Relaxed structures: Pm-3m LaB6(111) on Fm-3m TiC(100)

3 cells of LaB6(111) on 10 of TiC(100), with [10-1] along [011]; the film is strained by +4.3% and +0.4% in the plane and −1.5% along its normal. The learned potential PET-MAD placed the film on the substrate, for up to three pairs of terminations. DFT then relaxed up to 6 Å on each side of the interface, with the rest of the substrate held and the rest of the film rigid, and the same atoms of each slab alone.

The interface (90 B, 60 C, 15 La and 60 Ti atoms), relaxed in r2SCAN+rVV10:
225
Lattice="-6.1178 0 0 -3.0589 -15.2945 0 0 0 38.4" pbc="T T F"
C -6.119 -12.236 7.687
C -3.06 -12.236 7.687
C -6.119 -9.177 7.687
C -3.06 -9.177 7.687
C -6.119 -6.118 7.687
C -3.06 -6.118 7.687
C -6.119 -3.059 7.687
C -3.06 -3.059 7.687
C -3.06 0 7.687
C -0.001 0 7.687
Ti -7.649 -13.764 7.788
Ti -4.59 -13.764 7.788
Ti -7.649 -10.706 7.788
Ti -4.59 -10.706 7.788
Ti -4.59 -7.647 7.788
Ti -1.531 -7.647 7.788
Ti -4.59 -4.588 7.788
Ti -1.531 -4.588 7.788
Ti -4.59 -1.529 7.788
Ti -1.531 -1.529 7.788
Ti -6.119 -15.293 9.877
Ti -3.06 -15.293 9.877
C -7.649 -13.766 9.86
C -4.59 -13.766 9.86
Ti -6.119 -12.234 9.877
Ti -3.06 -12.234 9.877
C -7.649 -10.707 9.86
C -4.59 -10.707 9.86
Ti -6.119 -9.175 9.877
Ti -3.06 -9.175 9.877
C -4.59 -7.648 9.86
C -1.531 -7.648 9.86
Ti -6.119 -6.116 9.877
Ti -3.06 -6.116 9.877
C -4.59 -4.589 9.86
C -1.531 -4.589 9.86
Ti -6.119 -3.057 9.877
Ti -3.06 -3.057 9.877
C -4.59 -1.53 9.86
C -1.531 -1.53 9.86
Ti -7.648 -13.763 12.021
Ti -4.589 -13.763 12.021
C -6.118 -12.236 12.013
C -3.059 -12.236 12.013
Ti -7.648 -10.704 12.021
Ti -4.589 -10.704 12.021
C -6.118 -9.178 12.013
C -3.059 -9.178 12.013
Ti -4.589 -7.645 12.021
Ti -1.531 -7.645 12.021
C -6.118 -6.119 12.013
C -3.059 -6.119 12.013
Ti -4.589 -4.586 12.021
Ti -1.531 -4.586 12.021
C -6.118 -3.06 12.013
C -3.059 -3.06 12.013
Ti -4.589 -1.527 12.021
Ti -1.531 -1.527 12.021
C -3.059 -0.001 12.013
C 0 -0.001 12.013
Ti -6.111 -15.285 14.149
Ti -3.068 -15.285 14.149
C -7.648 -13.757 14.178
C -4.589 -13.766 14.178
Ti -6.129 -12.237 14.157
Ti -3.05 -12.237 14.157
C -7.648 -10.704 14.175
C -4.589 -10.705 14.192
Ti -6.125 -9.164 14.168
Ti -3.054 -9.164 14.168
C -4.589 -7.639 14.21
C -1.53 -7.643 14.201
Ti -6.117 -6.114 14.191
Ti -3.062 -6.114 14.191
C -4.589 -4.599 14.205
C -1.53 -4.588 14.21
Ti -6.13 -3.079 14.168
Ti -3.049 -3.079 14.168
C -4.589 -1.534 14.185
C -1.53 -1.534 14.163
Ti -4.589 -10.702 16.243
Ti -4.589 -1.516 16.195
C -9.16 -15.292 16.319
C -6.137 -15.293 16.319
Ti -7.648 -13.807 16.316
Ti -4.589 -13.74 16.28
Ti -7.648 -10.712 16.291
C -6.1 -9.183 16.337
C -3.079 -9.184 16.338
Ti -4.589 -7.669 16.335
Ti -1.53 -7.626 16.346
Ti -1.53 -1.517 16.281
C -6.104 -12.233 16.36
C -3.075 -12.233 16.359
C -6.12 -6.122 16.429
C -3.06 -6.122 16.43
Ti -4.589 -4.59 16.368
Ti -1.531 -4.605 16.384
C -6.098 -3.038 16.368
C -3.081 -3.039 16.366
Ti -6.059 -15.261 18.393
Ti -3.119 -15.26 18.393
Ti -6.164 -12.234 18.4
Ti -3.014 -12.233 18.4
C -7.647 -10.721 18.416
Ti -6.156 -9.194 18.392
Ti -3.024 -9.194 18.392
Ti -6.162 -3 18.4
Ti -3.018 -2.999 18.399
C -1.531 -1.496 18.379
C -4.588 -13.8 18.548
C -7.647 -7.723 18.543
Ti -6.111 -6.096 18.548
Ti -3.071 -6.096 18.547
C -1.532 -4.464 18.53
C -7.648 -13.8 18.559
C -4.589 -4.571 18.59
C -4.589 -7.777 18.733
C -4.589 -10.885 18.914
C -4.59 -1.489 19.201
B -7.648 -14.323 20.149
B -1.531 -4.237 20.18
B -5.477 -10.534 20.311
B -3.702 -10.533 20.312
B -4.591 -8.935 20.297
B -5.433 -0.685 20.448
B -3.746 -0.685 20.449
B -6.854 -5.671 20.89
B -2.326 -5.671 20.89
La -4.591 -13.676 21.104
La -7.648 -8.337 21.148
La -4.59 -3.594 21.121
B -1.53 -2.778 21.243
B -7.649 -12.943 21.263
B -6.722 -11.392 21.285
B -2.457 -11.391 21.285
B -2.442 -1.281 21.394
B -0.62 -1.281 21.395
B -4.591 -7.801 21.529
B -5.478 -6.292 21.561
B -3.702 -6.293 21.56
B -8.549 -12.446 22.763
B -6.748 -12.446 22.762
B -7.648 -10.901 22.756
B -2.414 -2.332 22.834
B -0.648 -2.333 22.834
B -1.53 -0.766 22.819
B -5.485 -7.363 22.977
B -3.694 -7.364 22.976
B -4.589 -5.847 23.015
La -4.593 -10.229 23.293
La -4.594 -0.092 23.282
La -1.536 -5.142 23.484
B -4.59 -14.671 23.805
B -5.498 -13.114 23.763
B -3.682 -13.113 23.764
B -7.649 -9.57 23.816
B -5.494 -2.931 23.811
B -3.686 -2.929 23.812
B -6.756 -8.03 23.854
B -2.424 -8.031 23.853
B -4.59 -4.453 23.898
B -5.499 -14.126 25.235
B -3.681 -14.125 25.234
B -4.591 -12.592 25.219
B -4.591 -2.386 25.249
B -6.75 -9.059 25.27
B -2.43 -9.06 25.271
B -1.532 -7.526 25.286
B -5.496 -3.911 25.285
B -3.685 -3.91 25.285
La -7.65 -11.901 25.731
La -4.591 -6.803 25.731
La -1.532 -1.704 25.731
B -8.528 -14.777 26.183
B -6.769 -14.781 26.184
B -4.591 -11.218 26.198
B -5.469 -9.679 26.183
B -3.71 -9.683 26.184
B -1.532 -6.12 26.198
B -6.769 -4.585 26.184
B -2.41 -4.581 26.183
B -4.591 -1.022 26.198
B -7.651 -14.269 27.635
B -5.492 -10.701 27.634
B -3.69 -10.702 27.636
B -4.592 -9.171 27.635
B -6.749 -5.603 27.636
B -2.433 -5.603 27.634
B -1.533 -4.073 27.635
B -5.492 -0.505 27.634
B -3.69 -0.505 27.636
La -4.588 -13.604 28.014
La -7.647 -8.506 28.014
La -4.588 -3.408 28.014
B -7.649 -12.877 28.597
B -6.763 -11.369 28.581
B -2.418 -11.367 28.583
B -4.59 -7.779 28.597
B -5.477 -6.269 28.583
B -3.704 -6.271 28.581
B -1.531 -2.681 28.597
B -2.418 -1.171 28.583
B -0.645 -1.173 28.581
B -8.532 -12.356 30.07
B -6.762 -12.358 30.071
B -7.647 -10.855 30.059
B -5.473 -7.258 30.07
B -3.703 -7.26 30.071
B -4.588 -5.757 30.059
B -2.415 -2.16 30.07
B -0.644 -2.162 30.071
B -1.529 -0.659 30.059
La -7.667 -15.277 30.351
La -4.608 -10.179 30.351
La -1.549 -5.081 30.351
B -4.584 -14.457 30.74
B -5.405 -13.057 30.743
B -3.769 -13.056 30.749
B -7.643 -9.359 30.74
B -6.828 -7.958 30.749
B -2.346 -7.959 30.743
B -4.584 -4.261 30.74
B -5.405 -2.861 30.743
B -3.769 -2.86 30.749

The strained slab of Pm-3m LaB6(111) alone (90 B and 15 La atoms), relaxed in r2SCAN+rVV10:
105
Lattice="-6.1178 0 0 -3.0589 -15.2945 0 0 0 24" pbc="T T F"
B -7.656 -14.503 6.985
B -5.412 -10.817 6.976
B -3.781 -10.817 6.979
B -4.598 -9.405 6.985
B -6.84 -5.719 6.979
B -2.353 -5.719 6.976
B -1.539 -4.307 6.985
B -5.412 -0.621 6.976
B -3.781 -0.621 6.979
La -4.594 -13.675 7.391
La -7.653 -8.577 7.391
La -4.594 -3.479 7.391
B -7.654 -13.023 7.707
B -6.768 -11.501 7.675
B -2.424 -11.5 7.678
B -4.596 -7.925 7.707
B -5.483 -6.402 7.678
B -3.709 -6.403 7.675
B -1.537 -2.826 7.707
B -2.424 -1.303 7.678
B -0.65 -1.305 7.675
B -7.653 -10.966 9.135
B -4.594 -5.868 9.135
B -1.535 -0.769 9.135
B -8.554 -12.492 9.152
B -6.753 -12.492 9.151
B -5.495 -7.394 9.152
B -3.694 -7.394 9.151
B -2.436 -2.296 9.152
B -0.635 -2.296 9.151
La -4.594 -10.258 9.737
La -1.535 -5.16 9.737
La -4.594 -0.062 9.737
B -4.594 -14.686 10.1
B -5.494 -13.144 10.09
B -3.695 -13.144 10.09
B -7.653 -9.588 10.1
B -6.754 -8.046 10.091
B -2.435 -8.046 10.09
B -4.594 -4.49 10.1
B -5.494 -2.948 10.09
B -3.695 -2.948 10.09
B -5.497 -14.162 11.54
B -3.691 -14.161 11.54
B -4.595 -12.63 11.533
B -6.749 -9.063 11.54
B -2.438 -9.064 11.54
B -1.536 -7.532 11.533
B -5.497 -3.966 11.54
B -3.691 -3.965 11.54
B -4.595 -2.433 11.533
La -7.653 -11.931 12.013
La -4.595 -6.833 12.013
La -1.536 -1.734 12.013
B -8.531 -14.807 12.465
B -6.772 -14.811 12.466
B -4.594 -11.248 12.48
B -5.472 -9.709 12.465
B -3.713 -9.713 12.466
B -1.535 -6.15 12.48
B -6.772 -4.615 12.466
B -2.413 -4.611 12.465
B -4.594 -1.052 12.48
B -7.654 -14.299 13.917
B -5.495 -10.731 13.916
B -3.694 -10.732 13.918
B -4.596 -9.201 13.917
B -6.753 -5.633 13.918
B -2.436 -5.633 13.916
B -1.537 -4.103 13.917
B -5.495 -0.535 13.916
B -3.694 -0.535 13.918
La -4.591 -13.634 14.296
La -7.65 -8.536 14.296
La -4.591 -3.438 14.296
B -7.652 -12.907 14.88
B -6.766 -11.399 14.863
B -2.422 -11.397 14.865
B -4.593 -7.809 14.88
B -5.481 -6.299 14.865
B -3.707 -6.301 14.863
B -1.534 -2.711 14.88
B -2.422 -1.201 14.865
B -0.648 -1.203 14.863
B -7.65 -10.885 16.341
B -4.592 -5.787 16.341
B -1.533 -0.689 16.341
B -8.536 -12.386 16.352
B -6.766 -12.388 16.353
B -5.477 -7.288 16.352
B -3.707 -7.29 16.353
B -2.418 -2.189 16.352
B -0.648 -2.192 16.353
La -4.611 -10.209 16.633
La -1.552 -5.111 16.633
La -4.611 -0.013 16.633
B -4.588 -14.487 17.023
B -5.408 -13.087 17.026
B -3.772 -13.086 17.031
B -7.646 -9.389 17.023
B -6.831 -7.988 17.031
B -2.349 -7.989 17.026
B -4.588 -4.291 17.023
B -5.408 -2.891 17.026
B -3.772 -2.889 17.031
